Relaxed structures from a DFT study of CHCHCHCH(C)O adsorbed on Mo(111)

They can include metastable forms and reference structures, such as a clean host or a free molecule. Learned potentials proposed many of the starting structures, and made any amorphous part.

A slab (C5H4Mo84O), relaxed in rev-vdW-DF2 with the first 42 atoms held:
94
Lattice="11.7814 0 0 -5.8907 10.203 0 0 0 25" pbc="T T F"
Mo 9.257 0.486 6
Mo 1.683 1.943 6
Mo 5.891 3.401 6
Mo -1.683 4.859 6
Mo 2.525 6.316 6
Mo 6.732 7.774 6
Mo -0.841 9.231 6
Mo 6.732 0.972 6.909
Mo -0.841 2.429 6.909
Mo 3.366 3.887 6.909
Mo 7.574 5.344 6.909
Mo 0 6.802 6.909
Mo 4.208 8.26 6.909
Mo -3.366 9.717 6.909
Mo 0 0 7.818
Mo 4.208 1.458 7.818
Mo 8.415 2.915 7.818
Mo 0.842 4.373 7.818
Mo 5.049 5.83 7.818
Mo -2.525 7.288 7.818
Mo 1.683 8.745 7.818
Mo 9.257 0.486 8.727
Mo 1.683 1.943 8.727
Mo 5.891 3.401 8.727
Mo -1.683 4.859 8.727
Mo 2.525 6.316 8.727
Mo 6.732 7.774 8.727
Mo -0.841 9.231 8.727
Mo 6.732 0.972 9.636
Mo -0.841 2.429 9.636
Mo 3.366 3.887 9.636
Mo 7.574 5.344 9.636
Mo 0 6.802 9.636
Mo 4.208 8.26 9.636
Mo -3.366 9.717 9.636
Mo 0 0 10.545
Mo 4.208 1.458 10.545
Mo 8.415 2.915 10.545
Mo 0.842 4.373 10.545
Mo 5.049 5.83 10.545
Mo -2.525 7.288 10.545
Mo 1.683 8.745 10.545
Mo 9.257 0.478 11.477
Mo 1.679 1.955 11.471
Mo 5.891 3.396 11.46
Mo -1.676 4.86 11.468
Mo 2.527 6.323 11.456
Mo 6.728 7.774 11.459
Mo -0.839 9.227 11.464
Mo 3.376 3.897 12.348
Mo 6.732 0.959 12.396
Mo -0.84 2.428 12.396
Mo 7.581 5.34 12.387
Mo 0.003 6.795 12.395
Mo 4.215 8.245 12.396
Mo -3.371 9.716 12.377
Mo 4.195 1.47 13.296
Mo 8.414 2.902 13.298
Mo 0.86 4.399 13.326
Mo 5.053 5.824 13.277
Mo -2.541 7.288 13.292
Mo 1.683 8.724 13.312
Mo 5.878 10.189 13.304
Mo 1.658 1.955 14.216
Mo 5.906 3.407 14.228
Mo 2.565 6.302 14.248
Mo -0.867 9.254 14.244
Mo 9.263 0.469 14.264
Mo -1.691 4.83 14.256
Mo 6.701 7.747 14.259
Mo 6.709 0.961 15.024
Mo -0.826 2.432 15.03
Mo 7.589 5.324 15.022
Mo -3.381 9.733 15
Mo 3.421 3.845 15.065
Mo -0.113 6.819 15.07
Mo 4.251 8.276 15.131
Mo 8.42 2.886 15.744
Mo 0.047 0.034 15.768
Mo 4.163 1.425 15.774
Mo 5.092 5.781 15.82
Mo -2.58 7.306 15.761
Mo 1.645 8.707 15.789
Mo 0.924 4.405 15.881
C 1.671 6.45 16.226
O 3.19 8.145 17.045
C 2.561 3.708 17.119
C 2.626 6.822 17.375
H 2.47 2.696 17.563
C 3.661 4.472 17.62
C 3.795 5.897 17.621
H 4.441 3.934 18.179
H 2.05 6.968 18.314
H 4.482 6.299 18.385

A slab (C5H4Mo84O), relaxed in rev-vdW-DF2 with the first 42 atoms held:
94
Lattice="11.7814 0 0 -5.8907 10.203 0 0 0 25" pbc="T T F"
Mo 9.257 0.486 6
Mo 1.683 1.943 6
Mo 5.891 3.401 6
Mo -1.683 4.859 6
Mo 2.525 6.316 6
Mo 6.732 7.774 6
Mo -0.841 9.231 6
Mo 6.732 0.972 6.909
Mo -0.841 2.429 6.909
Mo 3.366 3.887 6.909
Mo 7.574 5.344 6.909
Mo 0 6.802 6.909
Mo 4.208 8.26 6.909
Mo -3.366 9.717 6.909
Mo 0 0 7.818
Mo 4.208 1.458 7.818
Mo 8.415 2.915 7.818
Mo 0.842 4.373 7.818
Mo 5.049 5.83 7.818
Mo -2.525 7.288 7.818
Mo 1.683 8.745 7.818
Mo 9.257 0.486 8.727
Mo 1.683 1.943 8.727
Mo 5.891 3.401 8.727
Mo -1.683 4.859 8.727
Mo 2.525 6.316 8.727
Mo 6.732 7.774 8.727
Mo -0.841 9.231 8.727
Mo 6.732 0.972 9.636
Mo -0.841 2.429 9.636
Mo 3.366 3.887 9.636
Mo 7.574 5.344 9.636
Mo 0 6.802 9.636
Mo 4.208 8.26 9.636
Mo -3.366 9.717 9.636
Mo 0 0 10.545
Mo 4.208 1.458 10.545
Mo 8.415 2.915 10.545
Mo 0.842 4.373 10.545
Mo 5.049 5.83 10.545
Mo -2.525 7.288 10.545
Mo 1.683 8.745 10.545
Mo -1.684 4.862 11.446
Mo 9.262 0.491 11.469
Mo 1.681 1.948 11.475
Mo 5.889 3.4 11.462
Mo 2.517 6.317 11.464
Mo 6.739 7.769 11.464
Mo -0.843 9.224 11.466
Mo 6.734 0.971 12.398
Mo -0.845 2.42 12.399
Mo 3.36 3.885 12.385
Mo 7.561 5.333 12.383
Mo -0.006 6.792 12.394
Mo 4.213 8.259 12.383
Mo -3.376 9.712 12.392
Mo 11.771 0.011 13.303
Mo 4.21 1.437 13.296
Mo 8.417 2.913 13.297
Mo 0.808 4.369 13.317
Mo 5.039 5.829 13.283
Mo -2.52 7.272 13.317
Mo 1.676 8.75 13.3
Mo 1.683 1.944 14.225
Mo 5.857 3.408 14.237
Mo -1.695 4.827 14.198
Mo 2.528 6.305 14.245
Mo 9.275 0.477 14.26
Mo 6.733 7.745 14.253
Mo -0.867 9.232 14.251
Mo 6.741 0.983 15.024
Mo 3.372 3.862 15.019
Mo 4.21 8.243 15.01
Mo -3.394 9.706 15.016
Mo 7.486 5.323 15.075
Mo 0.045 6.881 15.089
Mo -0.864 2.369 15.193
Mo 4.22 1.448 15.742
Mo 8.399 2.954 15.791
Mo 0.819 4.482 15.796
Mo 4.969 5.851 15.763
Mo -2.499 7.233 15.77
Mo 1.704 8.782 15.769
Mo 5.903 10.136 15.842
C -1.175 5.464 16.219
O 8.339 4.767 16.969
C 0.324 1.664 17.061
H 1.397 1.612 17.323
C -1.665 3.237 17.297
C -1.989 4.737 17.291
C -0.235 2.921 17.373
H 0.416 3.677 17.89
H 9.497 2.648 18.011
H -1.881 5.211 18.291

A slab (C5H4Mo84O), relaxed in rev-vdW-DF2 with the first 42 atoms held:
94
Lattice="11.7814 0 0 -5.8907 10.203 0 0 0 25" pbc="T T F"
Mo 9.257 0.486 6
Mo 1.683 1.943 6
Mo 5.891 3.401 6
Mo -1.683 4.859 6
Mo 2.525 6.316 6
Mo 6.732 7.774 6
Mo -0.841 9.231 6
Mo 6.732 0.972 6.909
Mo -0.841 2.429 6.909
Mo 3.366 3.887 6.909
Mo 7.574 5.344 6.909
Mo 0 6.802 6.909
Mo 4.208 8.26 6.909
Mo -3.366 9.717 6.909
Mo 0 0 7.818
Mo 4.208 1.458 7.818
Mo 8.415 2.915 7.818
Mo 0.842 4.373 7.818
Mo 5.049 5.83 7.818
Mo -2.525 7.288 7.818
Mo 1.683 8.745 7.818
Mo 9.257 0.486 8.727
Mo 1.683 1.943 8.727
Mo 5.891 3.401 8.727
Mo -1.683 4.859 8.727
Mo 2.525 6.316 8.727
Mo 6.732 7.774 8.727
Mo -0.841 9.231 8.727
Mo 6.732 0.972 9.636
Mo -0.841 2.429 9.636
Mo 3.366 3.887 9.636
Mo 7.574 5.344 9.636
Mo 0 6.802 9.636
Mo 4.208 8.26 9.636
Mo -3.366 9.717 9.636
Mo 0 0 10.545
Mo 4.208 1.458 10.545
Mo 8.415 2.915 10.545
Mo 0.842 4.373 10.545
Mo 5.049 5.83 10.545
Mo -2.525 7.288 10.545
Mo 1.683 8.745 10.545
Mo 1.681 1.948 11.449
Mo 9.244 0.489 11.461
Mo 5.888 3.401 11.468
Mo -1.675 4.855 11.474
Mo 2.526 6.305 11.466
Mo 6.738 7.779 11.463
Mo -0.843 9.235 11.475
Mo 6.728 0.968 12.391
Mo -0.856 2.416 12.382
Mo 3.366 3.881 12.394
Mo 7.584 5.342 12.397
Mo -0.005 6.786 12.395
Mo 4.201 8.255 12.387
Mo -3.375 9.719 12.373
Mo 11.758 0.002 13.275
Mo 4.183 1.455 13.317
Mo 8.412 2.913 13.302
Mo 0.847 4.35 13.323
Mo 5.067 5.834 13.289
Mo -2.526 7.3 13.309
Mo 1.668 8.729 13.296
Mo 1.673 1.921 14.197
Mo 2.514 6.32 14.239
Mo 6.719 7.78 14.245
Mo -0.836 9.24 14.214
Mo 9.231 0.485 14.252
Mo 5.899 3.373 14.254
Mo -1.675 4.828 14.272
Mo 6.724 0.946 15.034
Mo 7.596 5.354 15.024
Mo -0.016 6.776 15.027
Mo 4.183 8.249 15.008
Mo -0.902 2.389 15.1
Mo 3.445 3.982 15.063
Mo -3.433 9.667 15.087
Mo 1.684 8.721 15.745
Mo 8.342 2.924 15.768
Mo 0.85 4.278 15.814
Mo 5.098 5.86 15.763
Mo -2.496 7.343 15.798
Mo 5.897 10.168 15.77
Mo 4.126 1.413 15.858
C 2.332 2.604 16.203
C -2.261 9.42 16.941
O 0.063 2.665 17.016
C 1.5 0.579 17.344
C 1.395 2.113 17.301
H -1.284 9.108 17.342
C 2.962 0.276 17.588
H 0.885 0.148 18.174
H 1.681 2.542 18.287
H 3.408 0.745 18.488

A slab (C5H4Mo84O), relaxed in rev-vdW-DF2 with the first 42 atoms held:
94
Lattice="11.7814 0 0 -5.8907 10.203 0 0 0 25" pbc="T T F"
Mo 9.257 0.486 6
Mo 1.683 1.943 6
Mo 5.891 3.401 6
Mo -1.683 4.859 6
Mo 2.525 6.316 6
Mo 6.732 7.774 6
Mo -0.841 9.231 6
Mo 6.732 0.972 6.909
Mo -0.841 2.429 6.909
Mo 3.366 3.887 6.909
Mo 7.574 5.344 6.909
Mo 0 6.802 6.909
Mo 4.208 8.26 6.909
Mo -3.366 9.717 6.909
Mo 0 0 7.818
Mo 4.208 1.458 7.818
Mo 8.415 2.915 7.818
Mo 0.842 4.373 7.818
Mo 5.049 5.83 7.818
Mo -2.525 7.288 7.818
Mo 1.683 8.745 7.818
Mo 9.257 0.486 8.727
Mo 1.683 1.943 8.727
Mo 5.891 3.401 8.727
Mo -1.683 4.859 8.727
Mo 2.525 6.316 8.727
Mo 6.732 7.774 8.727
Mo -0.841 9.231 8.727
Mo 6.732 0.972 9.636
Mo -0.841 2.429 9.636
Mo 3.366 3.887 9.636
Mo 7.574 5.344 9.636
Mo 0 6.802 9.636
Mo 4.208 8.26 9.636
Mo -3.366 9.717 9.636
Mo 0 0 10.545
Mo 4.208 1.458 10.545
Mo 8.415 2.915 10.545
Mo 0.842 4.373 10.545
Mo 5.049 5.83 10.545
Mo -2.525 7.288 10.545
Mo 1.683 8.745 10.545
Mo 6.73 7.777 11.441
Mo 9.255 0.492 11.467
Mo 1.681 1.94 11.461
Mo 5.887 3.395 11.466
Mo -1.688 4.856 11.469
Mo 2.534 6.325 11.472
Mo -0.84 9.229 11.47
Mo 6.725 0.966 12.398
Mo -0.857 2.429 12.374
Mo 3.369 3.887 12.384
Mo 7.562 5.343 12.398
Mo 0.011 6.801 12.393
Mo 4.201 8.272 12.411
Mo -3.38 9.693 12.356
Mo 4.174 1.413 13.306
Mo 8.399 2.926 13.304
Mo 0.839 4.367 13.287
Mo 5.032 5.827 13.296
Mo -2.521 7.284 13.284
Mo 1.716 8.768 13.317
Mo -5.884 10.194 13.292
Mo 1.665 1.945 14.16
Mo 6.675 7.795 14.206
Mo 9.288 0.489 14.275
Mo 5.868 3.352 14.257
Mo -1.698 4.878 14.289
Mo 2.521 6.337 14.272
Mo -0.845 9.216 14.27
Mo 6.704 0.982 15.034
Mo -0.854 2.44 15.012
Mo 3.362 3.857 15.012
Mo 7.534 5.346 15.049
Mo 0.074 6.791 15.016
Mo -3.374 9.649 15.093
Mo 4.177 8.271 15.181
Mo 0.82 4.372 15.738
Mo 4.118 1.444 15.8
Mo 8.372 2.921 15.758
Mo 5.043 5.738 15.771
Mo -2.473 7.235 15.776
Mo 1.647 8.801 15.781
Mo 0.026 0.217 15.901
C 7.322 7.63 16.218
C 2.141 0.498 16.909
O 5.003 7.415 16.971
H 2.53 1.541 17.163
C 6.364 7.848 17.377
C 1.206 0.144 17.913
C 6.17 9.265 17.864
H 6.625 7.179 18.225
H 5.389 9.307 18.632
H 0.994 0.897 18.686

A slab (C5H4Mo84O), relaxed in rev-vdW-DF2 with the first 42 atoms held:
94
Lattice="11.7814 0 0 -5.8907 10.203 0 0 0 25" pbc="T T F"
Mo 9.257 0.486 6
Mo 1.683 1.943 6
Mo 5.891 3.401 6
Mo -1.683 4.859 6
Mo 2.525 6.316 6
Mo 6.732 7.774 6
Mo -0.841 9.231 6
Mo 6.732 0.972 6.909
Mo -0.841 2.429 6.909
Mo 3.366 3.887 6.909
Mo 7.574 5.344 6.909
Mo 0 6.802 6.909
Mo 4.208 8.26 6.909
Mo -3.366 9.717 6.909
Mo 0 0 7.818
Mo 4.208 1.458 7.818
Mo 8.415 2.915 7.818
Mo 0.842 4.373 7.818
Mo 5.049 5.83 7.818
Mo -2.525 7.288 7.818
Mo 1.683 8.745 7.818
Mo 9.257 0.486 8.727
Mo 1.683 1.943 8.727
Mo 5.891 3.401 8.727
Mo -1.683 4.859 8.727
Mo 2.525 6.316 8.727
Mo 6.732 7.774 8.727
Mo -0.841 9.231 8.727
Mo 6.732 0.972 9.636
Mo -0.841 2.429 9.636
Mo 3.366 3.887 9.636
Mo 7.574 5.344 9.636
Mo 0 6.802 9.636
Mo 4.208 8.26 9.636
Mo -3.366 9.717 9.636
Mo 0 0 10.545
Mo 4.208 1.458 10.545
Mo 8.415 2.915 10.545
Mo 0.842 4.373 10.545
Mo 5.049 5.83 10.545
Mo -2.525 7.288 10.545
Mo 1.683 8.745 10.545
Mo 9.254 0.478 11.456
Mo 1.681 1.946 11.456
Mo 5.895 3.4 11.468
Mo -1.687 4.851 11.47
Mo 2.527 6.327 11.475
Mo 6.73 7.763 11.466
Mo -0.837 9.237 11.464
Mo -0.84 2.409 12.347
Mo 6.738 0.969 12.394
Mo 3.36 3.893 12.385
Mo 7.572 5.333 12.395
Mo 0.007 6.803 12.391
Mo 4.225 8.259 12.399
Mo -3.367 9.708 12.385
Mo 4.197 1.465 13.29
Mo 8.425 2.881 13.327
Mo 0.824 4.366 13.302
Mo 5.041 5.837 13.307
Mo -2.526 7.284 13.295
Mo 1.689 8.762 13.31
Mo 5.892 10.191 13.275
Mo 9.297 0.472 14.248
Mo 1.682 1.929 14.217
Mo -1.698 4.852 14.208
Mo -0.871 9.229 14.24
Mo 5.891 3.426 14.251
Mo 2.519 6.337 14.273
Mo 6.724 7.781 14.275
Mo 3.336 3.896 15.013
Mo 7.595 5.327 15.024
Mo -0.007 6.801 15.017
Mo -3.358 9.71 15.02
Mo 6.623 0.993 15.071
Mo -0.776 2.432 15.058
Mo 4.241 8.214 15.14
Mo -2.519 7.275 15.743
Mo 0.055 0.019 15.819
Mo 4.16 1.491 15.765
Mo 0.821 4.401 15.778
Mo 5.064 5.762 15.768
Mo 1.662 8.784 15.793
Mo 8.482 2.85 15.875
C 8.413 0.671 16.225
O 3.308 8.736 17.044
C -1.515 2.893 17.112
C 3.27 10.176 17.374
C 10.589 0.399 17.621
C -0.787 1.771 17.62
H -1.222 3.865 17.56
H 0.135 1.978 18.184
H 8.571 0.048 18.313
H 5.186 9.972 18.383
